Relaxed point defects in Na2Pb5Cl12 (C2/m)

Each is one defect in a periodic cell, named by the atoms that it adds and removes. Nearby atoms may have rearranged, and its site needn't be the most stable one. Unless it was free, the lattice is the bulk crystal's, which may come from another functional.

Cl in place of one Pb atom (Cl37Na6Pb14, charge -3), relaxed in r2SCAN+rVV10:
57
Lattice="-5.2643 3.7432 -8.9062 2.7527 -7.4865 -8.8935 -8.017 -11.2297 -0.0127" pbc="T T T"
Pb -5.909 -7.394 -16.304
Cl -2.976 -3.794 -15.843
Pb -8.32 -11.157 -14.703
Cl -6.005 -9.236 -14.047
Cl -5.921 -5.711 -14.019
Cl -6.194 -12.952 -13.557
Pb -3.986 -11.18 -13.26
Pb -3.899 -3.783 -13.186
Cl -9.721 -13.104 -12.854
Cl -9.994 -9.37 -12.761
Cl -1.778 -5.7 -12.672
Pb -7.374 -15.014 -11.939
Pb -7.537 -7.46 -11.766
Cl -7.328 -10.309 -11.018
Cl -7.257 -4.596 -11.028
Cl -4.809 -7.479 -10.81
Cl -4.839 -0.09 -10.78
Cl -4.811 -14.933 -10.746
Pb -9.834 -11.274 -10.486
Cl -4.007 -11.132 -10.497
Cl -3.894 -3.844 -10.422
Pb -2.01 -7.468 -10.216
Cl 0.25 -9.312 -9.698
Cl -7.899 -1.598 -9.653
Cl -7.975 -13.372 -9.615
Cl 0.232 -5.628 -9.618
Cl -7.988 -7.45 -9.19
Na -5.326 -12.914 -8.941
Na -5.717 -9.308 -8.903
Na -5.718 -5.705 -8.857
Na -5.298 -2.103 -8.915
Na -5.103 -16.902 -8.769
Na -5.129 1.89 -8.842
Cl -10.534 -9.725 -8.179
Cl -10.51 -5.258 -8.03
Cl -2.824 -9.249 -7.943
Cl -2.792 -5.786 -7.862
Cl -2.859 -12.986 -7.832
Cl -2.874 -2.055 -7.703
Pb -0.642 -3.853 -7.386
Cl -6.452 -11.22 -7.242
Cl -6.389 -3.796 -7.174
Cl -5.772 -14.932 -6.978
Cl -5.783 -0.063 -7.015
Cl -5.671 -7.523 -6.717
Pb -3.148 0.019 -5.884
Pb -3.223 -7.555 -5.684
Cl -0.852 -1.921 -4.957
Cl -9.033 -9.391 -4.852
Cl -0.8 -5.537 -4.914
Pb -6.798 -11.151 -4.454
Cl -4.434 -5.572 -3.851
Cl -4.454 -1.775 -3.799
Cl -4.677 -9.354 -3.733
Pb -2.149 -3.669 -3.012
Cl -7.281 -11.229 -1.721
Pb -4.534 -7.424 -1.447

Cl in place of one Pb atom (Cl37Na6Pb14, charge -2, atomic moments summing to 0.8 μB), relaxed in r2SCAN+rVV10:
57
Lattice="-5.2643 3.7432 -8.9062 2.7527 -7.4865 -8.8935 -8.017 -11.2297 -0.0127" pbc="T T T"
Pb -5.889 -7.381 -16.29
Cl -2.937 -3.775 -15.899
Pb -8.298 -11.184 -14.717
Cl -6.017 -9.244 -14.049
Cl -5.91 -5.68 -14.031
Cl -6.18 -12.984 -13.607
Pb -3.991 -11.181 -13.276
Pb -3.873 -3.787 -13.221
Cl -9.704 -13.098 -12.818
Cl -10.101 -9.315 -12.798
Cl -1.72 -5.664 -12.683
Pb -7.364 -14.977 -11.935
Pb -7.52 -7.451 -11.792
Cl -7.424 -10.309 -11.065
Cl -7.356 -4.583 -11.127
Cl -4.817 -7.478 -10.826
Cl -4.835 -0.099 -10.76
Cl -4.815 -14.916 -10.746
Cl -4.133 -11.127 -10.484
Pb -9.884 -11.33 -10.425
Cl -3.948 -3.86 -10.444
Pb -2.015 -7.484 -10.228
Cl 0.278 -9.301 -9.713
Cl -7.881 -1.595 -9.674
Cl -7.951 -13.352 -9.598
Cl 0.24 -5.621 -9.628
Cl -7.983 -7.432 -9.223
Na -5.333 -12.931 -8.89
Na -5.753 -9.28 -8.893
Na -5.748 -5.696 -8.872
Na -5.287 -2.112 -8.889
Na -5.101 -16.855 -8.79
Na -5.113 1.852 -8.828
Cl -10.495 -9.712 -8.153
Cl -2.832 -9.252 -7.971
Cl -10.497 -5.264 -8.036
Cl -2.836 -12.995 -7.875
Cl -2.807 -5.789 -7.871
Cl -2.843 -2.073 -7.682
Pb -0.61 -3.921 -7.376
Cl -6.447 -3.799 -7.193
Cl -6.427 -11.195 -7.062
Cl -5.77 -14.924 -6.973
Cl -5.75 -0.071 -6.99
Cl -5.681 -7.517 -6.723
Pb -3.151 0.01 -5.867
Pb -3.248 -7.549 -5.703
Cl -0.797 -5.561 -4.914
Cl -0.731 -1.876 -4.914
Cl -8.866 -9.45 -4.762
Pb -6.774 -11.181 -4.396
Cl -4.79 -9.418 -3.78
Cl -4.436 -5.561 -3.839
Cl -4.435 -1.798 -3.795
Pb -2.139 -3.668 -3.013
Cl -7.259 -11.244 -1.783
Pb -4.576 -7.348 -1.396

Na in place of one Cl atom (Cl35Na7Pb15, charge +2), loosely relaxed in r2SCAN+rVV10:
57
Lattice="-5.2643 3.7432 -8.9062 2.7527 -7.4865 -8.8935 -8.017 -11.2297 -0.0127" pbc="T T T"
Pb -5.891 -7.525 -16.344
Cl -3.397 -3.817 -16.034
Pb -8.433 -11.297 -14.656
Cl -5.97 -13.233 -13.863
Cl -6.156 -9.366 -13.938
Cl -6.125 -5.685 -13.926
Pb -3.877 -11.087 -13.346
Pb -3.911 -3.817 -13.294
Cl -9.687 -13.167 -12.703
Cl -9.686 -9.474 -12.722
Cl -1.648 -5.665 -12.704
Pb -7.323 -7.563 -11.989
Pb -7.49 -15.021 -11.94
Cl -4.751 -7.562 -10.842
Cl -4.744 0.108 -10.762
Cl -4.741 -15.205 -10.742
Cl -4.47 -11.401 -10.656
Cl -4.432 -3.722 -10.623
Pb -9.935 -11.359 -10.251
Pb -1.911 -7.544 -10.286
Cl 0.26 -9.456 -9.754
Cl -7.83 -5.79 -9.805
Cl -7.798 -13.298 -9.702
Cl -7.802 -9.347 -9.748
Cl 0.24 -5.601 -9.743
Cl -7.802 -1.746 -9.733
Na -5.263 -13.129 -8.85
Na -5.242 -9.553 -8.942
Na -5.277 -5.578 -8.927
Na -5.303 -2.05 -8.783
Na -5.333 -16.886 -8.676
Na -5.333 1.744 -8.662
Cl -10.767 -9.456 -8.072
Cl -2.735 -13.259 -7.959
Cl -2.723 -9.324 -8.03
Cl -2.745 -5.779 -8.016
Cl -10.772 -5.62 -8.039
Cl -2.745 -1.834 -7.971
Pb -8.625 -7.518 -7.605
Pb -0.631 -3.832 -7.427
Cl -6.36 -3.895 -7.175
Cl -6.098 -11.299 -6.979
Cl -5.784 -7.585 -7.019
Cl -5.81 -14.972 -6.837
Cl -5.809 -0.153 -6.804
Pb -3.073 -7.54 -5.812
Pb -3.162 -0.047 -5.782
Cl -0.836 -1.968 -5.051
Cl -8.69 -9.354 -5.018
Cl -0.846 -5.665 -5.015
Pb -6.624 -11.441 -4.472
Na -6.64 -7.51 -4.446
Cl -4.62 -9.381 -3.858
Cl -4.57 -5.741 -3.857
Cl -4.331 -1.863 -3.824
Pb -2.075 -3.784 -3.046
Pb -4.6 -7.47 -1.263

Na in place of one Cl atom (Cl35Na7Pb15, charge +4), loosely relaxed in r2SCAN+rVV10:
57
Lattice="-5.2643 3.7432 -8.9062 2.7527 -7.4865 -8.8935 -8.017 -11.2297 -0.0127" pbc="T T T"
Pb -5.843 -7.39 -16.533
Cl -3.74 -3.88 -16.1
Pb -8.485 -11.292 -14.558
Cl -6.146 -5.754 -13.965
Cl -5.699 -13.078 -13.65
Cl -5.802 -9.515 -13.684
Pb -3.869 -11.194 -13.305
Pb -3.949 -3.884 -13.32
Cl -9.688 -13.216 -12.68
Cl -9.619 -9.419 -12.71
Cl -1.607 -5.699 -12.719
Pb -7.489 -15.074 -11.884
Pb -7.284 -7.495 -11.931
Cl -4.753 0.14 -10.858
Cl -4.182 -11.309 -10.837
Cl -4.75 -7.512 -10.759
Cl -4.851 -3.776 -10.722
Cl -4.699 -15.233 -10.64
Pb -9.907 -11.408 -10.308
Pb -1.929 -7.423 -10.262
Cl 0.185 -9.45 -9.917
Cl -7.86 -1.759 -9.792
Cl -7.731 -13.264 -9.712
Cl -7.777 -9.402 -9.747
Cl -7.817 -5.847 -9.676
Cl 0.257 -5.554 -9.737
Na -5.245 -9.491 -8.922
Na -5.304 -1.925 -8.945
Na -5.195 -13.163 -8.837
Na -5.269 -5.565 -8.836
Na -5.371 1.864 -8.801
Na -5.346 -16.934 -8.537
Cl -10.816 -9.504 -8.095
Cl -2.731 -9.276 -8.062
Cl -2.775 -1.887 -8.064
Cl -2.732 -5.741 -8.026
Cl -10.753 -5.683 -7.888
Cl -2.675 -13.237 -7.833
Pb -8.606 -7.726 -7.602
Pb -0.622 -3.789 -7.404
Cl -6.043 -11.29 -7.041
Cl -5.79 -7.57 -6.982
Cl -5.806 -0.081 -6.971
Cl -6.296 -3.749 -6.874
Cl -5.772 -14.959 -6.76
Pb -3.223 -0.06 -5.896
Pb -3.038 -7.596 -5.839
Cl -0.885 -1.916 -5.087
Cl -8.676 -9.346 -5.026
Cl -0.838 -5.692 -5.038
Pb -6.59 -11.444 -4.535
Na -6.612 -7.612 -4.374
Cl -4.764 -5.558 -4.047
Cl -4.716 -1.992 -4.015
Cl -4.568 -9.338 -3.786
Pb -2.016 -3.823 -3.132
Pb -4.623 -7.613 -1.061

Na in place of one Cl atom (Cl35Na7Pb15, charge -2), relaxed in r2SCAN+rVV10:
57
Lattice="-5.2643 3.7432 -8.9062 2.7527 -7.4865 -8.8935 -8.017 -11.2297 -0.0127" pbc="T T T"
Pb -5.837 -7.557 -16.297
Cl -3.326 -3.829 -16.004
Pb -8.35 -11.638 -14.107
Cl -5.912 -9.334 -13.918
Cl -6.029 -5.679 -13.918
Pb -3.285 -3.438 -13.261
Cl -9.917 -9.379 -12.927
Cl -1.8 -5.743 -12.772
Pb -7.578 -14.142 -12.142
Pb -7.228 -7.504 -12.039
Pb -9.365 -11.558 -10.981
Cl -4.796 -0.035 -10.871
Cl -4.717 -7.548 -10.786
Cl -4.596 -15.033 -10.74
Cl -4.521 -11.349 -10.692
Cl -4.053 -3.834 -10.585
Pb -1.846 -7.426 -10.345
Cl -7.757 -9.34 -9.873
Cl -7.665 -5.779 -9.835
Cl 0.118 -5.453 -9.804
Cl -7.706 -1.75 -9.803
Cl 0.189 -9.458 -9.724
Cl -7.788 -13.249 -9.425
Na -5.146 -1.993 -8.988
Na -5.333 -16.984 -8.933
Na -5.245 -9.515 -8.91
Na -5.211 -5.573 -8.869
Na -5.236 1.885 -8.922
Na -5.124 -13.153 -8.801
Cl -10.731 -5.731 -8.206
Cl -10.746 -9.508 -8.076
Cl -2.591 -13.292 -7.966
Cl -2.726 -9.381 -7.989
Cl -2.74 -5.895 -7.958
Cl -2.813 -2.002 -7.736
Pb -8.653 -7.624 -7.634
Pb -0.686 -3.906 -7.534
Cl -6.174 -3.738 -7.237
Cl -6.011 -11.296 -7.12
Cl -5.877 -15.121 -6.968
Cl -5.737 -0.06 -7.046
Cl -5.72 -7.598 -6.934
Pb -3.133 0.044 -5.881
Pb -3.12 -7.656 -5.739
Cl -8.632 -5.694 -5.356
Cl -8.965 -9.178 -5.088
Cl -0.696 -1.798 -4.985
Cl -0.675 -5.555 -4.916
Na -6.756 -14.756 -4.495
Pb -6.758 -10.854 -4.49
Pb -6.528 -3.765 -4.486
Cl -4.368 -5.679 -3.881
Cl -4.351 -9.378 -3.768
Cl -4.449 -1.835 -3.841
Pb -2.148 -3.749 -3.042
Cl -7.498 -11.302 -1.883
Pb -4.692 -7.53 -1.227

Na in place of one Cl atom (Cl35Na7Pb15, charge -4), loosely relaxed in r2SCAN+rVV10:
57
Lattice="-5.2643 3.7432 -8.9062 2.7527 -7.4865 -8.8935 -8.017 -11.2297 -0.0127" pbc="T T T"
Pb -5.916 -7.471 -16.336
Cl -3.598 -3.628 -16.333
Cl -6.254 -5.65 -14.111
Cl -5.905 -9.216 -14.023
Pb -9.144 -13.086 -13.901
Pb -3.612 -3.666 -13.547
Cl -9.844 -9.073 -13.123
Cl -1.864 -5.842 -12.727
Pb -7.455 -7.589 -12.152
Pb -7.208 -14.496 -11.941
Pb -9.611 -11.51 -11.414
Cl -4.744 -7.428 -10.908
Cl -4.688 0.066 -10.893
Cl -4.304 -14.828 -10.803
Cl -4.668 -3.689 -10.775
Cl -4.167 -11.102 -10.729
Cl -7.578 -9.742 -10.445
Pb -1.936 -7.546 -10.37
Na -2.162 -3.613 -10.07
Cl -7.922 -6.067 -9.852
Cl -7.661 -1.53 -9.884
Cl 0.272 -9.37 -9.826
Cl -0.006 -5.376 -9.837
Cl -7.932 -13.112 -9.442
Na -5.377 -16.748 -9.146
Na -5.073 -12.933 -8.957
Na -5.374 -9.311 -9.032
Na -5.48 -5.57 -8.97
Na -5.17 1.984 -8.968
Na -5.225 -1.831 -8.938
Cl -10.868 -5.33 -8.334
Cl -2.87 -5.623 -8.192
Cl -2.544 -13.127 -8.056
Cl -10.672 -9.417 -8.071
Cl -2.794 -9.268 -8.112
Cl -2.89 -2.072 -7.768
Cl -6.451 -3.664 -7.414
Cl -6.044 -11.126 -7.271
Cl -5.775 -14.871 -7.174
Pb -0.372 -3.728 -7.206
Cl -5.75 -7.484 -7.004
Cl -5.735 0.093 -7.018
Pb -9.567 -7.086 -6.709
Pb -3.263 -7.425 -5.914
Pb -3.084 0.113 -5.934
Cl -0.554 -1.745 -5.131
Cl -0.712 -5.607 -4.998
Cl -9.065 -9.305 -4.785
Cl -8.045 -5.698 -4.769
Pb -6.562 -10.896 -4.55
Pb -6.464 -3.487 -4.59
Cl -4.274 -5.435 -4.051
Cl -4.391 -9.12 -3.901
Cl -4.199 -1.728 -3.903
Pb -1.922 -3.626 -3.142
Cl -7.365 -11.183 -1.906
Pb -4.438 -7.43 -1.291

Na in place of one Cl atom (Cl35Na7Pb15, charge -1, atomic moments summing to 0.4 μB), loosely relaxed in r2SCAN+rVV10:
57
Lattice="-5.2643 3.7432 -8.9062 2.7527 -7.4865 -8.8935 -8.017 -11.2297 -0.0127" pbc="T T T"
Pb -5.835 -7.552 -16.297
Cl -3.291 -3.869 -15.985
Pb -8.356 -11.636 -14.143
Cl -5.946 -13.194 -13.948
Cl -5.991 -9.363 -13.91
Cl -6.022 -5.643 -13.931
Pb -3.398 -3.373 -13.288
Cl -9.947 -9.325 -12.953
Cl -1.695 -5.564 -12.783
Pb -7.586 -14.748 -12.134
Pb -7.248 -7.48 -12.04
Pb -9.48 -11.567 -10.958
Cl -4.763 -0.093 -10.891
Cl -4.718 -7.549 -10.792
Cl -4.636 -15.064 -10.743
Cl -4.546 -11.346 -10.695
Cl -4.036 -3.84 -10.604
Pb -1.881 -7.503 -10.28
Cl -7.814 -9.315 -9.887
Cl -7.693 -5.763 -9.822
Cl 0.186 -5.526 -9.785
Cl -7.716 -1.748 -9.787
Cl -7.7 -13.291 -9.704
Cl 0.229 -9.447 -9.711
Na -5.15 -2.045 -8.958
Na -5.258 -17.034 -8.904
Na -5.29 -9.537 -8.913
Na -5.205 -5.583 -8.882
Na -5.198 1.843 -8.925
Na -5.127 -13.145 -8.802
Cl -10.691 -5.656 -8.071
Cl -2.613 -13.266 -7.965
Cl -10.715 -9.477 -8.048
Cl -2.727 -9.335 -8.041
Cl -2.706 -5.818 -7.966
Cl -2.724 -1.908 -7.852
Pb -8.632 -7.589 -7.644
Pb -0.65 -3.84 -7.595
Cl -6.199 -11.33 -7.172
Cl -6.21 -3.789 -7.226
Cl -5.825 -15.137 -6.953
Cl -5.735 -0.092 -7.034
Cl -5.713 -7.599 -6.934
Pb -3.132 0.033 -5.899
Pb -3.121 -7.597 -5.744
Cl -8.976 -9.189 -5.085
Cl -0.702 -5.475 -5.015
Cl -0.747 -1.752 -4.95
Na -6.79 -14.683 -4.522
Pb -6.695 -10.852 -4.475
Pb -6.551 -3.734 -4.466
Cl -4.374 -5.66 -3.859
Cl -4.325 -9.327 -3.785
Cl -4.45 -1.785 -3.803
Pb -2.163 -3.73 -3.033
Cl -7.298 -11.329 -1.837
Pb -4.701 -7.495 -1.218

Na in place of one Cl atom (Cl35Na7Pb15, charge -3, atomic moments summing to 0.5 μB), loosely relaxed in r2SCAN+rVV10:
57
Lattice="-5.2643 3.7432 -8.9062 2.7527 -7.4865 -8.8935 -8.017 -11.2297 -0.0127" pbc="T T T"
Pb -5.91 -7.445 -16.373
Cl -3.733 -3.747 -16.374
Cl -6.354 -5.643 -14.132
Cl -5.921 -9.15 -14.03
Pb -9.248 -13.271 -13.79
Pb -3.76 -3.792 -13.622
Cl -9.742 -9.163 -13.176
Cl -1.738 -5.699 -12.69
Pb -7.415 -7.526 -12.143
Pb -7.089 -14.64 -11.996
Pb -9.631 -11.31 -11.357
Cl -4.731 -7.41 -10.923
Cl -4.69 0.041 -10.948
Cl -4.628 -3.664 -10.792
Cl -4.471 -14.869 -10.688
Cl -4.128 -11.153 -10.692
Cl -7.498 -9.758 -10.507
Pb -1.904 -7.527 -10.378
Na -2.129 -3.663 -10.082
Cl 0.283 -9.399 -9.912
Cl -7.67 -1.599 -9.896
Cl -7.972 -5.967 -9.837
Cl 0.082 -5.385 -9.819
Cl -7.918 -13.171 -9.596
Na -5.341 -16.833 -8.982
Na -5.327 -9.35 -9.03
Na -5.477 -5.543 -8.98
Na -5.16 1.95 -9.021
Na -5.098 -12.929 -8.869
Na -5.223 -1.83 -8.936
Cl -2.763 -9.22 -8.15
Cl -2.848 -5.602 -8.214
Cl -2.553 -13.07 -8.052
Cl -10.654 -9.364 -8.088
Cl -10.853 -5.175 -8.147
Cl -2.832 -1.977 -7.853
Cl -6.381 -3.655 -7.355
Cl -6.173 -11.128 -7.279
Pb -0.383 -3.709 -7.202
Cl -5.807 -7.484 -7.06
Cl -5.781 -14.91 -7.039
Cl -5.708 0.111 -7.014
Pb -9.511 -7.063 -6.752
Pb -3.074 0.122 -5.962
Pb -3.343 -7.399 -5.937
Cl -0.737 -5.624 -5.069
Cl -0.613 -1.778 -5.09
Cl -8.94 -9.317 -4.831
Cl -8.058 -5.684 -4.73
Pb -6.544 -10.987 -4.528
Pb -6.493 -3.431 -4.547
Cl -4.333 -5.433 -4.041
Cl -4.457 -9.116 -3.915
Cl -4.218 -1.687 -3.935
Pb -1.977 -3.68 -3.17
Cl -7.187 -11.149 -1.822
Pb -4.51 -7.407 -1.293

Na in place of one Pb atom (Cl36Na7Pb14, charge -1), relaxed in r2SCAN+rVV10:
57
Lattice="-5.2643 3.7432 -8.9062 2.7527 -7.4865 -8.8935 -8.017 -11.2297 -0.0127" pbc="T T T"
Pb -5.836 -7.471 -16.366
Cl -3.419 -3.739 -16.073
Pb -8.383 -11.273 -14.729
Cl -6.07 -9.329 -13.97
Cl -6.07 -5.651 -13.97
Cl -6.112 -13.091 -13.884
Pb -3.902 -3.736 -13.356
Pb -3.904 -11.248 -13.348
Cl -9.711 -13.088 -12.802
Cl -9.732 -9.389 -12.784
Cl -1.715 -5.648 -12.76
Pb -7.354 -14.974 -12.032
Pb -7.397 -7.487 -11.986
Cl -4.744 -14.972 -10.827
Cl -4.751 -7.485 -10.824
Cl -4.753 0.008 -10.828
Cl -4.318 -11.203 -10.616
Cl -4.337 -3.752 -10.63
Pb -9.92 -11.162 -10.297
Pb -1.936 -7.491 -10.332
Cl -7.789 -9.272 -9.854
Cl -7.793 -5.699 -9.856
Cl -7.812 -13.198 -9.792
Cl 0.228 -9.443 -9.771
Cl 0.221 -5.526 -9.769
Cl -7.809 -1.771 -9.788
Na -5.224 -16.922 -8.895
Na -5.253 -13.013 -8.923
Na -5.295 -9.422 -8.878
Na -5.296 -5.536 -8.888
Na -5.258 -1.948 -8.918
Na -5.225 1.955 -8.892
Cl -10.675 -9.463 -8.05
Cl -2.713 -13.193 -8.021
Cl -2.72 -9.263 -8.041
Cl -2.723 -5.712 -8.038
Cl -10.674 -5.522 -8.038
Cl -2.717 -1.786 -8.02
Na -8.602 -7.507 -7.514
Pb -0.57 -3.75 -7.504
Cl -6.184 -11.251 -7.18
Cl -6.169 -3.717 -7.174
Cl -5.781 -14.973 -7.007
Cl -5.809 -7.477 -6.981
Cl -5.782 0.004 -6.996
Pb -3.271 -7.483 -5.85
Pb -3.117 0.043 -5.842
Cl -0.812 -5.563 -5.052
Cl -0.836 -1.909 -5.054
Cl -8.882 -9.351 -5.015
Pb -6.674 -11.215 -4.467
Cl -4.476 -9.335 -3.881
Cl -4.426 -5.628 -3.874
Cl -4.431 -1.835 -3.858
Pb -2.109 -3.745 -3.095
Cl -7.086 -11.229 -1.735
Pb -4.652 -7.549 -1.357

Pb in place of one Cl atom (Cl35Na6Pb16, charge +1), loosely relaxed in r2SCAN+rVV10:
57
Lattice="-5.2643 3.7432 -8.9062 2.7527 -7.4865 -8.8935 -8.017 -11.2297 -0.0127" pbc="T T T"
Pb -5.902 -7.5 -16.324
Cl -9.718 -14.528 -15.799
Pb -8.552 -11.312 -14.867
Cl -6.287 -13.305 -14.098
Cl -6.157 -9.404 -14.004
Cl -6.093 -5.624 -13.977
Pb -3.846 -3.705 -13.458
Cl -9.646 -9.455 -12.85
Cl -9.849 -13.028 -12.69
Cl -1.848 -5.652 -12.675
Pb -7.38 -7.466 -12.081
Pb -7.555 -15.012 -11.97
Cl -4.892 -14.863 -10.876
Cl -4.821 -7.392 -10.876
Cl -4.582 -3.566 -10.92
Cl -4.772 0.267 -10.843
Cl -4.395 -11.232 -10.685
Pb -9.989 -11.294 -10.38
Pb -1.966 -7.508 -10.315
Cl -11.526 -7.181 -10.268
Cl -7.895 -5.472 -10.068
Cl -7.779 -9.298 -9.845
Cl 0.341 -9.285 -9.759
Cl -7.958 -1.654 -9.778
Cl -7.933 -13.201 -9.708
Cl 0.219 -5.596 -9.698
Na -5.273 -16.738 -8.97
Na -5.193 -9.374 -9.014
Na -5.373 -5.357 -9.03
Na -5.392 -1.771 -9.005
Na -5.42 -12.909 -8.921
Na -5.088 2.199 -8.831
Cl -2.709 -9.266 -8.07
Pb -9.922 -6.204 -8.11
Cl -2.819 -5.682 -8.136
Cl -2.908 -13.091 -7.986
Cl -2.937 -1.934 -8.023
Cl -10.63 -9.812 -7.937
Pb -0.754 -3.753 -7.47
Cl -6.332 -3.577 -7.271
Pb -8.168 -8.672 -7.068
Cl -5.721 -7.304 -7.14
Cl -5.865 -14.893 -7.034
Cl -6.205 -11.091 -7.039
Cl -5.855 0.236 -7.02
Pb -3.207 -7.464 -5.846
Pb -3.344 -0.206 -5.718
Cl -0.845 -5.58 -5.08
Cl -0.921 -1.939 -5.122
Pb -6.771 -3.92 -4.543
Cl -9.1 -9.755 -4.433
Pb -6.553 -11.391 -4.299
Cl -4.558 -9.387 -4.12
Cl -4.417 -5.593 -3.982
Cl -4.609 -1.988 -3.796
Pb -2.169 -3.676 -3.093
Pb -4.861 -7.301 -1.379

Pb in place of one Cl atom (Cl35Na6Pb16, charge +3), relaxed in r2SCAN+rVV10:
57
Lattice="-5.2643 3.7432 -8.9062 2.7527 -7.4865 -8.8935 -8.017 -11.2297 -0.0127" pbc="T T T"
Pb -5.882 -7.452 -16.393
Cl -3.549 -3.966 -16.052
Pb -8.494 -11.278 -14.616
Cl -6.261 -9.305 -13.994
Cl -6.125 -5.677 -13.925
Cl -6.164 -13.032 -13.733
Pb -3.863 -10.696 -13.337
Pb -3.905 -3.836 -13.287
Cl -9.751 -13.157 -12.664
Cl -9.729 -9.44 -12.685
Cl -1.655 -5.693 -12.713
Pb -7.328 -7.533 -12.008
Pb -7.598 -15.011 -11.928
Cl -4.722 -7.698 -10.941
Cl -4.744 -15.325 -10.693
Cl -4.206 -11.662 -10.748
Cl -4.698 -3.791 -10.671
Cl -4.708 0.015 -10.728
Pb -9.946 -11.363 -10.272
Pb -1.849 -7.521 -10.285
Cl 0.28 -9.478 -9.783
Cl -7.756 -9.365 -9.776
Cl -7.846 -5.753 -9.815
Cl -7.784 -13.287 -9.72
Cl 0.24 -5.602 -9.722
Cl -7.789 -1.77 -9.662
Na -5.164 -9.752 -9.093
Na -5.272 -5.695 -8.969
Na -5.27 -13.218 -8.853
Na -5.336 -2.216 -8.669
Na -5.346 1.632 -8.651
Na -5.352 -17.027 -8.607
Cl -10.786 -9.416 -8.145
Cl -2.71 -9.322 -8.079
Cl -2.754 -5.751 -8.065
Cl -10.768 -5.586 -8.037
Cl -2.764 -1.837 -8.005
Cl -2.752 -13.238 -7.935
Pb -8.652 -7.574 -7.751
Pb -0.629 -3.814 -7.442
Cl -5.731 -7.726 -7.141
Cl -6.104 -11.355 -7.028
Cl -6.329 -4.154 -7
Cl -5.842 -15.038 -6.848
Cl -5.804 -0.275 -6.74
Pb -2.92 -7.506 -5.869
Pb -3.137 -0.04 -5.815
Cl -8.658 -9.284 -5.08
Cl -0.777 -5.661 -5.078
Cl -0.816 -1.954 -5.067
Pb -6.63 -11.463 -4.51
Pb -6.624 -7.223 -4.474
Cl -4.626 -9.287 -3.895
Cl -4.349 -5.598 -3.941
Cl -4.178 -1.822 -3.826
Pb -1.992 -3.817 -3.043
Pb -4.576 -7.426 -1.132

Pb in place of one Cl atom (Cl35Na6Pb16, charge -1), loosely relaxed in r2SCAN+rVV10:
57
Lattice="-5.2643 3.7432 -8.9062 2.7527 -7.4865 -8.8935 -8.017 -11.2297 -0.0127" pbc="T T T"
Pb -5.901 -7.607 -16.541
Cl -2.592 -3.655 -15.986
Pb -7.895 -13.858 -15.647
Pb -8.601 -11.121 -14.582
Cl -6.023 -9.205 -14.059
Cl -6.06 -5.68 -14.011
Cl -5.971 -12.749 -13.615
Pb -3.801 -11.026 -13.365
Pb -4.004 -3.835 -13.377
Cl -1.784 -5.643 -12.753
Cl -10.058 -13.009 -12.674
Pb -7.662 -14.8 -12.567
Cl -9.975 -9.27 -12.495
Pb -7.351 -7.593 -12.081
Cl -4.772 -7.453 -10.827
Cl -4.683 -3.755 -10.753
Cl -4.783 0.085 -10.846
Cl -4.722 -14.952 -10.726
Cl -3.939 -11.171 -10.571
Pb -9.935 -11.389 -10.349
Cl -7.468 -9.827 -10.332
Pb -1.936 -7.452 -10.218
Cl -7.986 -1.728 -9.935
Cl 0.294 -9.317 -9.762
Cl -7.864 -13.264 -9.73
Cl -7.872 -6.237 -9.655
Cl 0.074 -5.513 -9.746
Pb -10.299 -4.594 -9.666
Na -5.253 -12.926 -9.014
Na -5.456 -1.89 -8.997
Na -5.164 2.051 -9.037
Na -5.508 -16.748 -8.928
Na -5.157 -9.425 -8.939
Na -5.394 -5.507 -8.843
Cl -10.693 -9.679 -8.165
Cl -2.761 -13.34 -7.962
Cl -2.671 -9.214 -7.976
Cl -2.836 -5.653 -8.015
Cl -2.948 -1.941 -7.988
Pb -8.302 -8.287 -7.616
Pb -0.668 -3.693 -7.535
Cl -6.529 -3.66 -7.305
Cl -6.172 -11.144 -7.107
Cl -5.836 0.086 -7.071
Cl -5.838 -14.866 -6.97
Cl -5.66 -7.434 -6.893
Pb -3.229 -0.069 -5.82
Pb -3.139 -7.423 -5.729
Cl -0.852 -1.795 -5.109
Cl -0.744 -5.55 -5.047
Cl -8.945 -9.435 -4.919
Pb -6.599 -11.122 -4.37
Cl -4.331 -5.336 -4.213
Cl -4.383 -9.374 -3.952
Cl -4.339 -1.704 -3.801
Pb -2.13 -3.715 -3.121
Cl -6.517 -10.812 -1.415

Pb in place of one Cl atom (Cl35Na6Pb16, charge -3), loosely relaxed in r2SCAN+rVV10:
57
Lattice="-5.2643 3.7432 -8.9062 2.7527 -7.4865 -8.8935 -8.017 -11.2297 -0.0127" pbc="T T T"
Pb -5.864 -7.457 -16.397
Cl -3.865 -3.679 -16.188
Pb -8.496 -11.286 -14.611
Cl -5.878 -13.103 -14.03
Cl -5.898 -9.229 -13.997
Cl -6.513 -5.825 -14.008
Pb -3.869 -4.011 -13.382
Pb -9.884 -13.175 -12.861
Cl -9.7 -9.242 -12.671
Cl -1.511 -5.853 -12.743
Pb -7.486 -14.777 -12.054
Pb -7.379 -7.62 -11.904
Cl -4.998 -11.133 -10.863
Cl -4.694 -7.457 -10.833
Cl -4.834 0.111 -10.763
Cl -4.506 -14.921 -10.731
Cl -4.703 -3.745 -10.718
Pb -10.02 -11.422 -10.489
Pb -1.847 -7.457 -10.325
Cl 0.196 -9.458 -9.882
Cl -7.776 -5.783 -9.791
Cl 0.109 -5.429 -9.751
Cl -7.69 -1.686 -9.819
Cl -7.87 -9.245 -9.564
Cl -7.754 -13.198 -9.473
Na -5.317 -16.874 -8.894
Na -5.183 -12.96 -8.95
Na -5.295 -9.375 -8.903
Na -5.275 -5.54 -8.913
Na -5.232 -1.904 -8.903
Na -5.368 2.024 -8.841
Cl -2.619 -12.933 -8.347
Cl -2.72 -9.23 -8.165
Cl -10.753 -5.447 -8.09
Cl -2.787 -5.724 -8.017
Cl -2.766 -1.919 -7.991
Cl -11.04 -9.066 -7.649
Pb -8.684 -7.451 -7.461
Pb -0.545 -3.801 -7.492
Cl -6.208 -3.714 -7.236
Cl -5.774 -14.867 -7.094
Cl -5.627 -11.185 -7.012
Cl -5.809 -7.457 -6.99
Cl -5.736 0.029 -6.95
Pb -3.06 0.028 -5.869
Pb -3.214 -7.528 -5.804
Cl -8.736 -9.38 -5.221
Cl -0.705 -1.941 -5.083
Cl -0.896 -5.783 -4.969
Pb -6.633 -3.697 -4.509
Pb -6.614 -11.184 -4.436
Cl -4.389 -1.864 -3.882
Cl -4.496 -9.307 -3.765
Cl -4.437 -5.646 -3.841
Pb -2.053 -3.795 -3.162
Cl -7.297 -11.197 -1.744
Pb -4.628 -7.441 -1.353
